Relaxed crystal structures

Mn4CoGe (Cmmm), relaxed in r2SCAN:
{"group": "Cmmm", "cell": {"a": 4.316, "b": 8.731, "c": 4.327}, "sites": [["Mn", "4i", 0, 0.3332, 0], ["Mn", "4j", 0, 0.1668, 0.5], ["Co", "2a", 0, 0, 0], ["Ge", "2c", 0.5, 0, 0.5]]}

Mn4CoGa3 (Im-3m), relaxed in r2SCAN:
{"group": "Im-3m", "cell": {"a": 6.046}, "sites": [["Mn", "8c", 0.25, 0.25, 0.25], ["Co", "2a", 0, 0, 0], ["Ga", "6b", 0, 0.5, 0.5]]}

MnCoSn4 (P4/mcc), relaxed in r2SCAN:
{"group": "P4/mcc", "cell": {"a": 6.566, "c": 5.55}, "sites": [["Mn", "2a", 0, 0, 0.25], ["Co", "2c", 0.5, 0.5, 0.25], ["Sn", "8m", 0.1776, 0.6523, 0]]}

Th2Mn3Co (P63/mmc), relaxed in r2SCAN:
{"group": "P6_3/mmc", "cell": {"a": 5.473, "c": 8.728}, "sites": [["Th", "4f", "1/3", "2/3", 0.0629], ["Co", "2a", 0, 0, 0], ["Mn", "6h", 0.8386, 0.6772, 0.25]]}

Mn3CoIr4 (P63/mmc), relaxed in r2SCAN:
{"group": "P6_3/mmc", "cell": {"a": 5.467, "c": 8.425}, "sites": [["Co", "2a", 0, 0, 0], ["Mn", "6g", 0.5, 0, 0], ["Ir", "2c", "1/3", "2/3", 0.25], ["Ir", "6h", 0.8363, 0.6726, 0.25]]}

MnIr (P63/mmc), relaxed in r2SCAN:
{"group": "P6_3/mmc", "cell": {"a": 2.758, "c": 8.408}, "sites": [["Mn", "2a", 0, 0, 0], ["Ir", "2c", "1/3", "2/3", 0.25]]}

Mn3CoRu4 (P63/mmc), relaxed in r2SCAN:
{"group": "P6_3/mmc", "cell": {"a": 5.393, "c": 8.388}, "sites": [["Co", "2a", 0, 0, 0], ["Mn", "6g", 0.5, 0, 0], ["Ru", "2c", "1/3", "2/3", 0.25], ["Ru", "6h", 0.8353, 0.6706, 0.25]]}
